Relaxed structures from a DFT study of randomly placed W atoms on Si sites in WSi2 (I4/mmm); 5.8 per 100 lattice sites, or 9% of the Si sites

They can include metastable forms, forms that only their symmetry keeps from distorting, and reference structures, such as a clean host or a free molecule. Many lattices were held, and may come from another functional. Learned potentials proposed many of the starting structures, and made any amorphous part.

A periodic cell (115 Si and 74 W atoms), relaxed in PBEsol with the lattice free:
189
Lattice="-11.2188 4.8068 3.9849 6.4209 9.6345 7.9728 1.6077 8.0374 -11.9721" pbc="T T T"
Si 1.613 8.052 -9.346
Si -1.53 11.268 -9.257
W -3.204 9.593 -8.116
W 0.021 6.416 -8.033
W 0.061 9.629 -8.025
W 3.221 9.674 -8.017
W 0.024 12.844 -7.972
W 3.206 12.858 -7.978
Si -4.829 11.232 -6.944
Si -1.632 8.042 -6.776
Si 1.694 7.979 -6.692
Si -1.629 11.215 -6.702
Si 1.618 11.243 -6.685
Si -7.999 11.251 -6.703
Si 4.833 14.445 -6.665
Si -1.646 14.394 -6.627
Si 0.061 6.448 -5.377
Si -6.382 9.622 -5.395
Si 0.035 9.648 -5.418
W -3.479 9.833 -5.418
Si 3.193 9.663 -5.326
W -3.487 12.58 -5.348
Si -6.347 12.84 -5.33
Si -0.018 12.827 -5.338
Si 3.211 12.858 -5.338
Si -3.186 16.022 -5.314
Si -0.012 16.03 -5.325
Si 3.213 16.044 -5.326
Si -6.411 16.056 -5.315
W -1.637 8.108 -4.286
W -4.866 7.945 -4.078
W 1.696 8.038 -4.093
W -8.007 11.28 -4.13
W -1.602 11.223 -4.01
W 1.594 11.223 -3.997
W 4.803 11.234 -4.001
W -1.606 14.413 -4.001
W 1.592 14.437 -4.029
W 4.841 14.451 -4.032
W -1.588 17.649 -4.009
W 1.595 17.639 -4.014
W -4.79 17.651 -3.977
W -1.474 4.907 -3.93
W -4.824 14.454 -3.945
W -4.961 11.203 -3.696
Si -6.498 9.45 -2.908
Si -3.258 9.508 -2.751
Si 0.03 9.538 -2.796
Si -9.525 9.624 -2.723
Si 3.191 9.63 -2.651
Si -0.009 12.819 -2.697
Si 3.207 12.84 -2.736
Si -3.143 15.985 -2.732
Si 0.005 16.028 -2.709
Si -6.45 16.073 -2.69
Si 3.197 16.052 -2.711
Si 6.445 16.069 -2.706
Si 0.032 3.239 -2.632
W -3.084 6.627 -2.623
W -0.103 6.69 -2.643
Si -3.206 12.81 -2.648
Si -6.49 12.975 -2.641
W -7.639 11.032 -1.429
Si 4.833 11.234 -1.358
Si 1.6 14.427 -1.405
Si 4.87 14.472 -1.406
Si -1.615 17.635 -1.369
Si 4.827 17.626 -1.376
Si 1.632 17.652 -1.402
Si -4.79 4.885 -1.327
Si -1.52 4.943 -1.294
Si 1.56 4.895 -1.285
W -7.778 8.196 -1.323
W -1.604 8.222 -1.321
Si -1.624 11.146 -1.316
Si 1.597 11.228 -1.323
Si -4.807 14.449 -1.317
Si -1.595 14.408 -1.343
W -4.671 17.542 -1.336
Si -4.928 7.996 -1.229
Si 1.614 8.028 -1.233
Si -4.888 11.201 -1.177
W 3.299 12.904 -0.219
W -3.136 3.262 -0.076
W 3.205 15.99 -0.076
W -0.036 19.245 -0.063
W 0 3.211 0.025
W 3.2 9.625 -0.002
W -9.575 9.651 0.003
W -3.201 12.832 0.007
W -0.046 12.806 -0.05
W -3.162 15.981 0.021
W 0 16.01 -0.05
W -3.187 19.264 -0.031
W -6.438 6.357 0.107
W -3.269 6.394 0.094
W 0.064 6.435 0.115
W 3.222 6.445 0.069
W -3.3 9.668 0.149
W 0.061 9.686 0.127
W -6.402 12.914 0.096
W -6.344 9.618 0.32
Si 1.595 14.33 1.245
Si 4.871 14.449 1.188
Si 1.641 17.573 1.225
Si -1.611 1.59 1.31
Si -8.047 4.815 1.339
Si -1.584 4.837 1.348
Si -1.598 8.022 1.349
Si 4.75 11.28 1.296
Si -1.571 14.385 1.321
Si -4.791 17.645 1.306
Si -1.57 17.623 1.281
Si -4.823 4.762 1.353
Si 1.62 4.819 1.36
Si -8.05 8.018 1.378
Si 1.61 8.063 1.4
Si -1.6 11.218 1.376
Si -8.037 11.265 1.352
Si -4.784 11.29 1.447
W 1.848 11.51 1.408
Si -4.783 14.427 1.355
Si -4.784 7.991 1.453
Si -6.45 3.196 2.617
Si 6.449 12.87 2.635
Si -3.207 16.001 2.649
Si 0.001 15.99 2.595
Si 3.227 15.981 2.601
Si -3.175 19.249 2.611
Si 0.007 3.226 2.667
Si -9.635 6.431 2.682
Si -6.433 6.431 2.7
Si -3.179 6.435 2.712
Si 0.006 6.436 2.705
Si 3.206 6.437 2.697
Si -3.207 9.636 2.731
Si 0.05 9.684 2.705
Si 3.182 9.654 2.724
Si -3.207 12.839 2.711
Si -0.025 12.788 2.721
Si -6.392 12.855 2.723
W 3.343 13.028 2.675
Si -6.419 9.648 2.798
W -4.798 4.86 3.95
W -1.611 17.558 3.85
W -4.773 17.657 3.924
W -8.043 4.82 3.963
W -8.031 8.021 4.023
W -4.801 8.03 4.041
W -1.603 8.025 4.007
W 1.609 8.013 4.03
W 4.821 8.069 3.983
W -1.625 11.221 4.032
W 4.842 11.262 4.03
W -1.609 14.41 3.974
W -4.805 14.471 4.008
W 1.546 14.456 4.031
W 1.573 11.207 4.086
W -4.8 11.267 4.055
Si -9.618 6.414 5.307
Si -0.007 6.417 5.312
Si -6.396 6.453 5.295
Si -6.403 9.637 5.341
Si -3.21 9.618 5.332
Si -0.025 9.606 5.332
Si 3.224 9.636 5.326
Si -0.021 12.848 5.343
Si -6.403 12.862 5.341
Si -3.204 12.856 5.327
Si 3.205 12.884 5.309
Si -0.054 16.009 5.282
Si -3.148 16.119 5.315
Si 4.832 8.006 6.624
Si 1.587 11.215 6.643
Si 4.85 11.251 6.638
Si -4.795 11.246 6.666
Si -1.619 11.225 6.653
Si -4.802 14.479 6.652
Si -1.641 14.492 6.663
W 3.225 9.595 7.94
W -3.199 12.845 7.975
W -0.046 12.848 7.952
W -3.216 16.068 7.984
W 1.749 11.402 9.234
Si -1.602 11.209 9.274
Si -4.798 11.257 9.259
Si -4.784 14.447 9.286
Si -3.206 12.838 10.62
W -4.803 14.435 11.937

A periodic cell (115 Si and 74 W atoms), relaxed in PBEsol with the lattice free:
189
Lattice="-11.1996 4.863 3.9457 6.3981 9.7116 7.9037 -1.6086 8.1403 -11.9058" pbc="T T T"
Si -1.65 8.122 -9.276
W -5.153 11.261 -9.272
Si -1.664 11.347 -9.289
W -3.246 9.729 -7.979
W -3.225 12.942 -7.975
W -6.444 9.591 -7.887
W -0.025 9.703 -7.937
W -0.05 12.89 -7.946
Si -1.664 11.299 -6.657
Si -11.208 11.379 -6.68
Si -4.939 11.375 -6.658
Si -7.903 11.523 -6.696
Si -4.813 8.092 -6.616
Si -1.601 8.159 -6.623
Si -1.65 14.514 -6.602
Si 1.677 14.502 -6.587
W -6.192 16.05 -5.356
Si -3.199 6.526 -5.304
Si -0.032 6.51 -5.302
Si -6.459 9.724 -5.287
Si -3.238 9.731 -5.32
W -9.334 9.939 -5.328
W 0.19 9.868 -5.297
Si -3.261 12.908 -5.297
Si -0.043 12.909 -5.291
Si -9.6 12.977 -5.342
W -6.348 13.258 -5.336
Si -0.014 16.024 -5.289
Si -9.646 16.22 -5.324
Si -3.231 16.186 -5.339
W -1.601 4.907 -3.993
W -8.033 8.088 -3.956
W -4.815 8.139 -3.98
W -1.595 8.142 -4.003
W -4.83 11.333 -3.973
W -1.636 11.328 -3.982
W -11.215 11.353 -4.013
W -1.663 14.507 -3.965
W 1.606 14.534 -3.961
W -1.639 17.614 -3.969
W -7.961 17.807 -4.022
W 1.553 17.792 -4.025
W 4.769 17.842 -4.008
W -4.759 17.901 -3.957
W 1.653 11.421 -3.911
W -7.953 11.461 -3.882
W -8.074 14.606 -3.931
W -4.702 14.579 -3.825
Si -0.058 3.246 -2.677
Si -6.403 6.516 -2.677
Si -3.19 6.53 -2.697
Si -0.018 6.497 -2.676
Si -9.638 9.73 -2.684
Si -3.206 9.736 -2.671
Si -0.006 9.746 -2.655
Si -9.635 12.935 -2.664
Si -0.012 16.148 -2.66
Si -6.368 16.248 -2.67
Si 3.182 16.215 -2.703
Si -9.56 16.329 -2.733
Si -6.399 9.74 -2.65
Si -3.2 12.924 -2.611
Si -6.354 13.005 -2.628
Si -0.014 12.986 -2.647
Si 3.25 13.019 -2.647
Si -3.209 16.198 -2.595
Si -1.619 4.87 -1.352
Si -4.777 4.983 -1.376
Si -11.24 8.131 -1.35
Si -1.585 8.138 -1.351
Si 1.573 17.823 -1.367
Si -8.032 8.124 -1.347
Si -4.789 8.133 -1.346
Si 1.602 8.121 -1.32
Si -4.799 11.345 -1.307
Si -8.01 11.364 -1.305
Si -1.601 11.372 -1.323
Si 1.615 11.393 -1.323
Si -8.024 14.603 -1.313
Si -4.806 14.578 -1.273
Si -1.628 14.571 -1.308
Si 1.6 14.594 -1.332
Si -1.675 17.739 -1.32
Si -7.949 17.843 -1.331
Si -4.746 17.904 -1.343
W -3.148 6.534 -0.071
W -9.636 9.754 -0.063
W -0.002 9.795 -0.089
W -6.421 19.478 -0.051
W -3.153 19.519 -0.065
W -0.043 3.246 -0.046
W -3.258 3.265 -0.021
W -9.654 6.515 -0.037
W -6.423 6.547 -0.048
W -0.018 6.469 -0.045
W -6.407 9.729 -0.024
W -3.163 9.757 -0.046
W 3.21 9.786 -0.047
W -9.601 12.947 0.015
W -6.424 12.989 -0.02
W -3.218 12.952 0.001
W -0.022 13.013 -0.032
W 3.208 13.008 -0.036
W -6.402 16.236 -0.031
W -3.24 16.153 0.009
W -0.018 16.201 -0.032
W 3.192 16.235 -0.041
Si -4.77 5.012 1.244
Si -8.109 8.111 1.225
Si -4.697 8.134 1.227
Si -1.668 1.63 1.278
Si -1.653 4.804 1.289
Si -8.045 4.925 1.298
Si 1.548 4.852 1.322
W 1.724 8.009 1.302
Si -1.495 8.179 1.296
Si -7.957 11.3 1.302
Si -4.821 11.334 1.302
Si -1.505 11.305 1.337
Si 1.562 11.433 1.268
Si -7.972 14.615 1.31
Si -4.826 14.578 1.311
Si -1.634 14.592 1.29
Si 1.595 14.625 1.272
Si 4.789 14.618 1.265
Si -1.687 17.731 1.279
Si -4.755 17.902 1.294
Si -3.121 6.5 2.54
Si -0.023 6.442 2.612
Si -9.669 6.487 2.612
Si -6.423 6.615 2.583
W -6.406 9.48 2.639
Si -9.642 9.734 2.583
Si -3.134 9.786 2.606
Si -6.409 12.964 2.621
Si -3.213 12.973 2.632
Si 3.212 13.037 2.584
Si -0.054 13.057 2.595
Si -3.265 16.207 2.627
Si -0.016 16.219 2.613
Si -6.382 16.254 2.614
Si -6.389 19.474 2.59
Si -6.316 3.358 2.679
W 0.333 9.585 2.709
Si 3.052 9.767 2.675
W -8.016 4.969 3.924
W -4.812 5.075 3.877
W -1.589 8.043 3.925
W -4.625 8.118 3.902
W -7.95 11.239 3.902
W -4.816 11.362 3.933
W 4.765 11.368 3.917
W 1.578 11.629 3.875
W -4.847 14.589 3.946
W -1.645 14.646 3.916
W 1.607 14.677 3.9
W -4.813 17.853 3.915
W 1.681 7.716 4.034
W -8.145 8.106 3.961
W -1.609 11.439 3.963
Si -3.091 6.441 5.15
Si -9.679 6.462 5.246
Si 3.195 13.012 5.23
Si -0.034 13.094 5.222
Si -6.436 16.225 5.239
Si -3.26 16.218 5.237
Si -6.437 6.575 5.252
Si -6.298 9.625 5.27
W 0.176 9.648 5.339
W 2.85 9.709 5.259
Si -3.123 9.786 5.254
Si -6.462 12.952 5.259
Si -3.204 12.986 5.253
Si 1.456 11.5 6.525
Si -1.656 14.66 6.545
Si 4.76 8.107 6.569
Si -7.959 11.208 6.594
Si -4.778 11.332 6.59
Si 4.732 11.283 6.553
Si -1.477 11.352 6.583
Si -4.862 14.585 6.577
W -0.006 13.205 7.814
W -6.416 12.929 7.89
W -3.219 12.999 7.889
Si 1.437 11.259 9.09
Si -4.77 11.352 9.215
W -1.283 11.446 9.177
Si -4.855 14.572 9.182
Si -3.174 12.959 10.52

A periodic cell (115 Si and 74 W atoms), relaxed in PBEsol with the lattice free:
189
Lattice="-4.8005 -4.8355 11.9184 -9.5799 9.75 0.0404 -6.3457 -9.7423 -7.9522" pbc="T T T"
Si -7.915 -8.059 -6.571
Si -11.149 -4.847 -6.613
Si -14.336 -1.677 -6.609
Si -9.529 -6.439 -5.267
Si -12.738 -3.269 -5.274
Si -9.533 -3.218 -5.259
Si -15.933 -0.009 -5.272
Si -12.731 -0.045 -5.295
Si -6.225 -6.384 -5.193
W -11.141 -8.067 -3.976
W -7.919 -8.042 -3.984
W -11.134 -4.855 -3.959
W -11.116 -1.655 -3.968
W -14.334 -1.644 -3.96
W -7.929 -1.622 -3.957
W -11.124 1.506 -3.969
W -7.952 -4.83 -3.9
W -14.398 1.529 -3.899
W -4.642 -4.906 -3.666
Si -9.527 -9.689 -2.751
Si -12.732 -6.473 -2.658
Si -9.541 -6.462 -2.658
Si -15.884 -3.282 -2.669
Si -12.698 -0.101 -2.666
Si -16.041 0.034 -2.727
Si -9.514 -0.042 -2.652
Si -12.683 3.005 -2.65
Si -6.316 -6.492 -2.576
Si -12.78 -3.218 -2.63
Si -9.529 -3.242 -2.636
Si -6.351 -3.181 -2.638
Si -3.184 -3.022 -2.597
Si -6.388 0.04 -2.628
Si -9.655 3.299 -2.59
Si -7.926 -8.05 -1.36
Si -17.454 -1.675 -1.358
Si -11.125 -8.073 -1.33
Si -14.305 -4.894 -1.307
Si -11.153 -4.84 -1.319
Si -7.902 -4.838 -1.279
Si -11.139 -1.677 -1.309
Si -7.95 -1.609 -1.29
Si -1.545 -1.598 -1.289
Si -4.788 -1.488 -1.301
W -14.54 -1.41 -1.285
Si -14.435 1.459 -1.314
Si -11.095 1.5 -1.337
Si -8.009 1.649 -1.299
Si -4.81 1.666 -1.27
W -11.624 4.867 -1.254
Si -8.02 4.865 -1.288
Si -4.69 -4.892 -1.167
W -9.427 -9.739 -0.287
W -12.787 2.822 -0.081
W -12.726 -6.484 -0.001
W -6.335 -6.502 0.038
W -9.54 -6.402 -0.029
W -15.906 -3.301 0.012
W -12.748 -3.263 0
W -9.539 -3.226 0.021
W -6.337 -3.197 0.022
W -12.718 -0.117 0.03
W -9.561 -0.023 0.026
W -6.409 0.049 0.03
W -3.157 0.113 0.009
W -9.586 3.231 0.016
W -6.387 3.259 0.025
W -9.601 6.511 0.024
W -6.392 6.462 0.02
W -3.225 -2.951 0.057
W -9.572 9.668 0.112
W -16.075 0.027 0.159
Si -11.049 -11.005 1.201
Si -14.316 -8.081 1.331
Si -17.614 -4.858 1.35
Si -14.318 -4.907 1.321
Si -11.153 -4.844 1.32
Si -7.918 -4.812 1.326
Si -4.648 -4.726 1.331
Si -17.585 -1.787 1.27
Si -11.148 -1.64 1.348
Si -7.969 -1.592 1.339
Si -8.009 1.651 1.338
Si -4.785 1.687 1.334
Si -8.021 4.875 1.335
W -10.847 -8.301 1.369
Si -8.077 -7.958 1.375
Si -14.356 -1.669 1.36
Si -1.591 -1.581 1.371
Si -4.817 -1.509 1.357
Si -14.408 1.488 1.367
Si -11.156 1.622 1.373
W -11.481 4.746 1.363
W -9.973 -12.75 2.524
W -9.297 -9.833 2.624
Si -12.703 -6.488 2.647
Si -15.899 -3.36 2.626
W -12.972 3.196 2.619
Si -9.662 6.434 2.648
Si -12.721 -9.621 2.715
Si -15.949 -6.482 2.656
Si -6.29 -6.41 2.657
Si -9.59 -6.348 2.676
Si -12.762 -3.249 2.671
Si -9.555 -3.204 2.678
Si -6.359 -3.184 2.664
Si -3.175 -3.136 2.672
Si -12.784 -0.015 2.693
Si -9.584 0.016 2.683
Si -6.399 0.065 2.672
Si -3.184 0.067 2.667
Si -9.625 3.293 2.667
Si -6.393 3.271 2.669
Si -16.105 -0.048 2.76
W -17.514 -1.976 3.899
W -1.596 -1.606 3.95
W -14.296 -11.268 4.007
W -14.373 -8.061 3.989
W -11.141 -8.009 3.956
W -7.931 -7.785 4.001
W -17.556 -4.942 3.954
W -14.317 -4.889 3.975
W -11.163 -4.775 3.998
W -7.943 -4.762 3.996
W -4.798 -4.754 4.03
W -14.352 -1.653 3.971
W -11.172 -1.597 3.998
W -7.981 -1.569 3.989
W -4.807 -1.553 3.961
W -11.198 1.631 4.001
W -8 1.648 3.99
W -11.164 4.909 4.042
W -7.972 4.851 3.985
W -14.446 1.564 4.066
W -11.149 -11.13 4.205
Si -9.225 -9.663 5.117
Si -12.812 -9.575 5.348
Si -15.945 -6.482 5.291
Si -12.694 -6.49 5.34
Si -9.614 -6.372 5.329
Si -6.355 -6.392 5.333
Si -19.126 -3.343 5.263
Si -15.929 -3.279 5.321
Si -12.785 -3.211 5.31
Si -9.577 -3.179 5.303
Si -6.381 -3.154 5.296
Si -3.181 -3.211 5.262
Si -12.81 -0.002 5.327
Si -9.576 0.021 5.303
Si -6.394 0.054 5.283
Si -9.593 3.241 5.307
Si -12.805 3.257 5.294
W -16.235 -0.077 5.352
Si -4.714 -1.557 6.549
W -10.816 -8.43 6.6
Si -8.005 -7.999 6.649
Si -14.317 -4.881 6.633
Si -11.189 -4.795 6.648
Si -7.961 -4.768 6.641
Si -4.76 -4.828 6.599
W -17.692 -1.667 6.637
Si -7.978 -1.563 6.629
Si -7.996 1.664 6.641
Si -11.172 4.833 6.644
Si -14.423 -1.559 6.656
Si -11.205 -1.569 6.653
Si -14.416 1.593 6.662
Si -11.19 1.624 6.657
W -6.292 -3.096 7.926
W -6.408 0.049 7.929
W -12.801 3.214 7.943
W -12.732 6.455 7.87
W -9.566 -6.357 7.987
W -6.366 -6.39 7.956
W -12.781 -3.199 7.962
W -9.589 -3.178 7.963
W -12.771 0.018 7.982
W -9.573 0.018 7.971
W -16.018 0.082 8.013
W -9.593 3.245 7.956
Si -4.748 -4.925 9.231
W -7.802 -4.618 9.297
Si -11.199 -1.573 9.287
Si -7.962 -1.579 9.307
Si -14.433 1.604 9.334
Si -11.193 1.639 9.279
Si -9.597 0.044 10.628
Si -12.786 3.223 10.623
Si -6.233 -3.081 10.739
